Relaxed point defects in BaSe2S (P-421m)

Each is one defect in a periodic cell, named by the atoms that it adds and removes. Nearby atoms may have rearranged, and its site needn't be the most stable one. Unless it was free, the lattice is the bulk crystal's, which may come from another functional.

Se in place of one S atom (Ba12S11Se25, charge -2), loosely relaxed in r2SCAN+rVV10:
48
Lattice="7.1397 7.1397 0 -7.1397 7.1397 0 0 0 12.9017" pbc="T T T"
Ba 3.612 3.641 0.023
Ba 0.097 7.18 0.023
Se 0.14 3.688 0.229
S -0.012 10.684 0.853
Se -1.327 2.258 1.951
Se 1.339 12.056 2.002
Se 1.372 4.937 2.054
Se -1.324 9.379 2.109
Se -2.192 5.818 2.215
Se -4.901 8.5 2.218
Se 4.913 5.819 2.259
Se 2.257 8.491 2.257
S -3.544 7.157 3.405
S 3.569 7.139 3.46
Ba 0.005 0.022 4.212
Ba -3.552 3.605 4.194
Ba 3.551 3.589 4.283
Ba 0.038 7.116 4.29
S -0.081 3.484 4.975
S -0.02 10.678 5.177
Se -1.463 2.128 6.065
Se 1.247 4.81 6.29
Se 1.331 12.046 6.338
Se -1.351 9.356 6.404
Se -2.227 5.811 6.515
Se -4.91 8.472 6.509
Se 4.864 5.758 6.583
Se 2.191 8.432 6.576
S -3.593 7.119 7.713
S 3.523 7.093 7.779
Ba -0.067 0.092 8.588
Ba -3.479 3.513 8.569
Ba 3.339 3.625 8.705
Ba 0.067 6.895 8.711
S -0.323 3.251 8.951
S 0.032 10.716 9.389
Se -1.332 9.377 10.567
Se 1.347 12.065 10.602
Se -1.255 2.321 10.733
Se -2.207 5.815 10.832
Se 4.928 5.859 10.846
Se -4.897 8.494 10.83
Se 2.289 8.507 10.823
Se 1.405 4.961 11.114
S -3.558 7.146 12.014
S 3.713 7.299 12.041
Ba 0.004 0.073 12.883
Ba -3.506 3.588 12.864

Se in place of one S atom (Ba12S11Se25, charge -1, atomic moments summing to 0.6 μB), loosely relaxed in r2SCAN+rVV10:
48
Lattice="7.1397 7.1397 0 -7.1397 7.1397 0 0 0 12.9017" pbc="T T T"
Se 0.008 3.569 0.63
S 0.01 10.713 0.834
Se -1.386 2.194 2.002
Se -1.331 9.375 2.023
Se 1.338 12.053 2.045
Se 1.375 4.94 2.058
Se -2.217 5.817 2.21
Se 4.916 5.807 2.227
Se -4.897 8.488 2.2
Se 2.237 8.486 2.224
S -3.568 7.144 3.409
S 3.569 7.14 3.421
Ba -3.569 3.59 4.255
Ba -7.129 7.147 4.265
Ba 0.01 7.14 4.285
Ba -3.561 10.71 4.274
S -0.016 3.544 5.087
S 0.005 10.704 5.153
Se -1.389 2.191 6.216
Se 1.316 4.879 6.326
Se 1.341 12.053 6.348
Se -1.333 9.374 6.361
Se -2.221 5.814 6.511
Se 4.907 5.797 6.526
Se -4.899 8.485 6.502
Se 2.228 8.475 6.521
S -3.571 7.141 7.707
S 3.555 7.124 7.716
Ba -0.031 0.087 8.588
Ba -3.485 3.543 8.581
Ba 3.485 3.612 8.628
Ba 0.05 7.049 8.638
S -0.168 3.38 9.316
S 0.007 10.704 9.401
Se -1.332 9.377 10.612
Se 1.343 12.058 10.589
Se -1.416 2.158 10.686
Se 1.425 4.99 10.766
Se -2.216 5.801 10.809
Se 4.923 5.824 10.821
Se -4.91 8.489 10.804
Se 2.255 8.498 10.817
S -3.581 7.127 12
S 3.648 7.22 12.015
Ba 3.557 3.621 12.845
Ba -3.58 3.595 12.854
Ba -7.128 7.134 12.864
Ba 0.058 7.122 12.854

S in place of one Ba atom (Ba11S13Se24, charge +2, atomic moments summing to 1.3 μB), loosely relaxed in r2SCAN+rVV10:
48
Lattice="7.1397 7.1397 0 -7.1397 7.1397 0 0 0 12.9017" pbc="T T T"
Ba -0.056 7.212 0.012
Ba -3.38 3.529 0.072
Ba 3.458 3.563 0.076
S 0.05 3.567 0.916
S -0.096 10.619 0.914
Se -1.189 2.135 2.033
Se 1.305 11.924 1.98
Se 1.282 4.989 2.113
Se -1.46 9.385 2.147
Se 4.826 5.879 2.177
Se -4.949 8.332 2.163
Se -2.212 5.795 2.276
Se 2.226 8.546 2.254
S -3.588 7.133 3.422
S 3.496 7.127 3.429
Ba -0.003 14.142 4.204
Ba -3.478 3.544 4.327
Ba 3.461 3.578 4.312
Ba -0.023 7.211 4.361
S 0.008 3.577 5.135
S -0.019 10.681 5.152
Se -1.295 2.204 6.328
Se 1.372 11.971 6.339
Se 1.266 4.94 6.381
Se -1.376 9.422 6.4
Se 4.851 5.767 6.496
Se -4.908 8.462 6.471
Se -2.241 5.819 6.565
Se 2.243 8.486 6.568
S -3.61 7.145 7.724
S 3.569 7.117 7.734
Ba 0.003 14.225 8.374
Ba 3.479 3.586 8.535
Ba -3.507 3.537 8.582
Ba -0.027 7.192 8.61
S 0.083 3.583 9.515
S -0.067 10.79 9.624
Se -1.183 2.237 10.741
Se 1.389 4.962 10.693
Se -1.495 9.415 10.663
Se -2.231 5.763 10.823
Se 2.233 8.594 10.865
Se 4.866 5.943 11.021
Se -4.956 8.284 10.963
Se 1.152 11.987 11.021
S -0.009 14.143 11.376
S -3.555 7.013 12.107
S 3.504 7.276 12.159

S in place of one Ba atom (Ba11S13Se24, charge +4), loosely relaxed in r2SCAN+rVV10:
48
Lattice="7.1397 7.1397 0 -7.1397 7.1397 0 0 0 12.9017" pbc="T T T"
Ba -0.131 6.969 0.033
Ba -3.434 10.639 0.088
Ba 3.099 10.703 0.091
S 0.14 3.61 0.823
S -0.135 10.763 0.956
Se 5.496 7.132 1.712
Se -1.373 2.497 2.024
Se 1.485 4.845 2.091
Se -1.315 9.282 2.144
Se 1.106 12.145 2.13
Se -2.303 5.588 2.209
Se -4.801 8.378 2.19
Se 2.049 8.356 2.272
S 3.826 7.281 3.125
S -3.548 7.034 3.42
Ba 3.289 10.613 4.345
Ba -3.46 10.663 4.34
Ba -0.16 6.924 4.351
Ba -6.931 7.277 4.388
S 0.024 3.544 5.144
S -0.031 10.671 5.21
Se -1.386 2.284 6.325
Se 1.367 4.829 6.379
Se 4.956 5.875 6.447
Se -1.288 9.284 6.42
Se 1.267 12.012 6.445
Se -2.374 5.675 6.581
Se 2.126 8.308 6.573
Se -4.779 8.554 6.614
S 3.592 7.091 7.718
S -3.572 7.093 7.791
Ba 0.042 0.072 8.438
Ba -3.433 10.832 8.541
Ba -0.095 6.949 8.609
Ba 3.465 10.555 8.576
S -0.122 10.63 9.47
S 0.037 3.416 9.702
Se 1.45 4.789 10.735
Se -1.437 9.291 10.654
Se 1.078 12.02 10.687
Se -2.381 5.559 10.838
Se 2.095 8.424 10.772
Se -4.85 8.35 10.954
Se -1.239 2.276 11.082
Se 4.986 6.058 11.056
S -0.135 0.162 11.498
S -3.621 6.919 12.08
S 3.426 7.251 12.08

S in place of one Ba atom (Ba11S13Se24, charge -2), loosely relaxed in r2SCAN+rVV10:
48
Lattice="7.1397 7.1397 0 -7.1397 7.1397 0 0 0 12.9017" pbc="T T T"
S 0.009 10.304 0.606
S 0.084 3.718 0.82
S 0.181 13.618 1.083
Se 1.188 11.83 1.764
Se -1.155 2.126 1.86
Se -1.508 9.361 1.919
Se 1.369 5.037 2.1
Se -2.325 5.698 2.25
Se 5.095 6.362 2.201
Se 2.042 8.554 2.179
Se -4.663 8.709 2.422
S -3.561 7.094 3.507
S 3.163 7.251 3.605
Ba 3.739 3.975 4.218
Ba -0.099 7.171 4.244
Ba -6.92 7.279 4.189
Ba 3.654 10.472 4.272
S -0.004 3.544 5.144
S -0.023 10.732 5.094
Se 1.316 4.939 6.309
Se -1.402 9.436 6.292
Se 1.367 12.044 6.259
Se -1.276 2.168 6.376
Se -2.264 5.748 6.509
Se 4.96 5.938 6.608
Se -4.827 8.518 6.551
Se 2.139 8.498 6.638
S -3.562 7.106 7.736
S 3.514 7.174 7.811
Ba 3.54 3.656 8.599
Ba -0.109 7.136 8.579
Ba 3.571 10.66 8.602
Ba -7.003 7.127 8.752
S -0.029 3.616 9.377
S 0.031 10.674 9.427
Se -1.263 2.221 10.599
Se 1.308 4.966 10.581
Se -1.424 9.383 10.577
Se 1.337 11.956 10.7
Se -2.269 5.783 10.792
Se 4.929 5.858 10.805
Se 2.146 8.411 10.779
Se -4.867 8.522 10.929
S 3.565 7.16 11.993
S -3.614 7.069 12.054
Ba 3.699 10.539 12.791
Ba 3.583 3.741 12.874
Ba -0.096 7.056 12.883

S in place of one Ba atom (Ba11S13Se24, charge -4), loosely relaxed in r2SCAN+rVV10:
48
Lattice="7.1397 7.1397 0 -7.1397 7.1397 0 0 0 12.9017" pbc="T T T"
Ba -3.639 3.664 0.016
S 0.008 13.962 0.02
S 0.189 3.71 0.79
S 0.194 10.524 1.025
Se 5.423 6.132 1.33
Se -1.206 2.337 1.869
Se 1.545 5.005 2.052
Se -1.307 9.27 2.156
Se -2.188 5.757 2.31
Se 2.362 8.386 2.264
Se -4.775 8.527 2.374
Se 1.43 11.814 2.358
S -3.496 7.119 3.546
S 3.484 7.056 3.704
Ba 7.02 7.103 3.979
Ba 3.651 3.795 4.236
Ba 0.159 7.126 4.281
Ba 3.679 10.498 4.276
S -0.092 10.6 5.011
S 0.005 3.545 5.229
Se -1.484 9.262 6.141
Se 1.206 12.015 6.223
Se -1.285 2.148 6.424
Se 1.359 4.875 6.433
Se -2.254 5.73 6.527
Se 4.946 5.886 6.637
Se -4.986 8.361 6.604
Se 2.158 8.56 6.59
S -3.595 7.042 7.762
S 3.451 7.172 7.77
Ba -0.109 7.243 8.587
Ba -3.443 10.598 8.581
Ba 3.412 10.756 8.613
Ba 0.008 14.113 8.987
S -0.06 10.505 9.104
S -0.135 3.648 9.34
Se 1.349 4.908 10.476
Se -1.417 2.332 10.615
Se -1.293 9.4 10.639
Se 4.593 5.879 10.675
Se 2.068 8.658 10.739
Se -2.27 5.837 10.866
Se -4.865 8.559 10.852
Se 0.791 12.361 11.574
S 3.436 7.311 11.946
S -3.495 7.292 12.053
Ba 0.113 7.133 12.89
Ba -3.376 10.708 12.876

S in place of one Ba atom (Ba11S13Se24, charge +3, atomic moments summing to 0.6 μB), loosely relaxed in r2SCAN+rVV10:
48
Lattice="7.1397 7.1397 0 -7.1397 7.1397 0 0 0 12.9017" pbc="T T T"
Ba -0.041 7.225 0.019
Ba -3.375 3.533 0.086
Ba 3.462 3.578 0.084
S 0.061 3.567 0.906
S -0.103 10.635 0.905
Se -1.13 2.058 1.968
Se 1.283 11.945 1.973
Se 1.296 4.97 2.125
Se -4.957 8.251 2.129
Se -1.475 9.411 2.142
Se 4.818 5.963 2.173
Se -2.173 5.779 2.267
Se 2.19 8.596 2.254
S -3.573 7.103 3.395
S 3.466 7.175 3.417
Ba -3.452 3.544 4.346
Ba 3.447 3.555 4.323
Ba 0.002 14.138 4.266
Ba -0.02 7.228 4.365
S -0.017 10.686 5.15
S 0.002 3.548 5.15
Se 1.387 11.96 6.335
Se -1.298 2.188 6.354
Se 1.251 4.935 6.375
Se -1.376 9.43 6.397
Se 4.832 5.764 6.488
Se -4.914 8.449 6.486
Se -2.229 5.831 6.578
Se 2.241 8.485 6.571
S -3.605 7.146 7.734
S 3.56 7.113 7.732
Ba -0.001 14.194 8.378
Ba 3.473 3.586 8.508
Ba -3.513 3.547 8.56
Ba -0.025 7.203 8.599
S 0.074 3.551 9.527
S -0.076 10.809 9.632
Se 1.375 4.936 10.688
Se -1.497 9.437 10.67
Se -1.183 2.214 10.754
Se -2.245 5.773 10.819
Se 2.254 8.597 10.846
Se 4.881 5.952 11.013
Se -4.982 8.273 10.984
Se 1.162 12.004 11.003
S 0.009 14.181 11.442
S -3.569 7.008 12.106
S 3.515 7.281 12.13

S in place of one Ba atom (Ba11S13Se24, charge +1, atomic moments summing to 0.6 μB), loosely relaxed in r2SCAN+rVV10:
48
Lattice="7.1397 7.1397 0 -7.1397 7.1397 0 0 0 12.9017" pbc="T T T"
Ba -0.052 7.21 0.028
Ba -3.353 3.524 0.083
Ba 3.424 3.536 0.098
S 0.024 3.564 0.917
S -0.084 10.649 0.895
Se 1.369 11.889 1.987
Se -1.242 2.192 2.101
Se 1.274 4.99 2.104
Se -1.433 9.397 2.13
Se 4.836 5.838 2.186
Se -4.947 8.369 2.193
Se -2.219 5.827 2.287
Se 2.221 8.515 2.276
S 3.516 7.102 3.44
S -3.582 7.159 3.469
Ba 0.026 14.145 4.127
Ba -3.496 3.561 4.297
Ba 3.454 3.56 4.283
Ba -0.037 7.203 4.346
S 0.014 3.588 5.13
S -0.018 10.674 5.163
Se -1.301 2.208 6.304
Se 1.364 11.978 6.347
Se 1.276 4.944 6.383
Se -1.377 9.412 6.41
Se 4.853 5.76 6.481
Se -4.913 8.465 6.478
Se -2.238 5.815 6.571
Se 2.244 8.488 6.566
S -3.612 7.143 7.728
S 3.576 7.114 7.724
Ba -0.014 14.239 8.355
Ba -3.502 3.538 8.59
Ba 3.482 3.581 8.551
Ba -0.031 7.189 8.624
S 0.087 3.595 9.497
S -0.07 10.778 9.623
Se -1.184 2.244 10.721
Se 1.396 4.969 10.687
Se -1.499 9.406 10.67
Se -2.224 5.759 10.826
Se -4.949 8.287 10.95
Se 2.22 8.599 10.863
Se 4.851 5.931 11.023
Se 1.153 11.978 11.021
S -0.016 14.127 11.34
S -3.548 7.019 12.111
S 3.492 7.275 12.162

S in place of one Ba atom (Ba11S13Se24, charge -1, atomic moments summing to 0.6 μB), relaxed in r2SCAN+rVV10:
48
Lattice="7.1397 7.1397 0 -7.1397 7.1397 0 0 0 12.9017" pbc="T T T"
S 0.017 10.317 0.628
S 0.108 3.643 0.866
S 0.058 13.612 1.106
Se 1.16 11.882 1.788
Se -1.243 2.304 2.015
Se -1.448 9.324 1.953
Se 1.399 5.012 2.097
Se 4.992 6.142 2.117
Se -2.34 5.724 2.232
Se 2.111 8.58 2.209
Se -4.736 8.662 2.346
S -3.556 7.145 3.479
S 3.424 7.323 3.507
Ba 0.139 0.164 4.248
Ba 3.693 3.791 4.295
Ba -0.122 7.149 4.271
Ba 3.65 10.609 4.326
S 0.004 3.592 5.145
S -0.022 10.72 5.109
Se 1.339 4.963 6.316
Se -1.361 9.417 6.337
Se 1.344 12.07 6.26
Se -1.29 2.237 6.379
Se -2.27 5.784 6.536
Se -4.857 8.537 6.537
Se 2.172 8.486 6.543
Se 4.969 5.928 6.558
S -3.573 7.156 7.739
S 3.538 7.182 7.751
Ba 3.572 3.658 8.604
Ba -0.056 7.134 8.582
Ba 3.538 10.667 8.603
Ba -7.037 7.112 8.747
S -0.034 3.61 9.388
S 0.049 10.679 9.446
Se -1.279 2.218 10.602
Se 1.32 4.928 10.602
Se -1.385 9.365 10.581
Se 1.334 11.981 10.722
Se -2.251 5.787 10.781
Se 4.919 5.848 10.828
Se 2.158 8.429 10.774
Se -4.868 8.49 10.866
S -3.612 7.074 12.022
S 3.545 7.153 11.993
Ba 3.57 3.626 12.813
Ba 3.691 10.559 12.755
Ba -0.063 7.026 12.853

S in place of one Ba atom (Ba11S13Se24, charge -3, atomic moments summing to 0.6 μB), loosely relaxed in r2SCAN+rVV10:
48
Lattice="7.1397 7.1397 0 -7.1397 7.1397 0 0 0 12.9017" pbc="T T T"
Ba -3.581 3.638 0.047
Ba 0.096 7.148 0.004
S 0.038 13.934 0.021
S 0.185 3.711 0.802
S 0.199 10.514 1.088
Se 5.471 6.155 1.264
Se -1.193 2.346 1.91
Se 1.545 5.008 2.057
Se -1.332 9.305 2.179
Se -2.168 5.782 2.316
Se -4.845 8.443 2.286
Se 2.4 8.378 2.259
Se 1.458 11.826 2.374
S -3.511 7.139 3.511
S 3.509 7.016 3.685
Ba 6.997 7.077 4.051
Ba 3.52 3.65 4.287
Ba 0.179 7.16 4.286
Ba 3.698 10.516 4.287
S -0.075 10.65 5.049
S 0.012 3.537 5.251
Se -1.453 9.303 6.189
Se 1.258 12.022 6.261
Se -1.285 2.14 6.442
Se 1.327 4.893 6.459
Se -2.236 5.761 6.515
Se -4.97 8.388 6.538
Se 4.891 5.846 6.582
Se 2.173 8.572 6.591
S -3.597 7.07 7.726
S 3.473 7.172 7.748
Ba -0.1 7.263 8.596
Ba -3.485 10.606 8.59
Ba 3.508 10.736 8.611
Ba -0.002 14.146 8.83
S -0.067 10.601 9.194
S -0.105 3.597 9.38
Se 1.323 4.922 10.511
Se 4.61 5.878 10.631
Se -1.321 9.415 10.648
Se -1.379 2.27 10.654
Se 2.067 8.691 10.748
Se -4.892 8.523 10.817
Se -2.271 5.826 10.858
Se 0.717 12.383 11.544
S 3.453 7.315 11.89
S -3.521 7.27 12.032
Ba -3.451 10.68 12.85
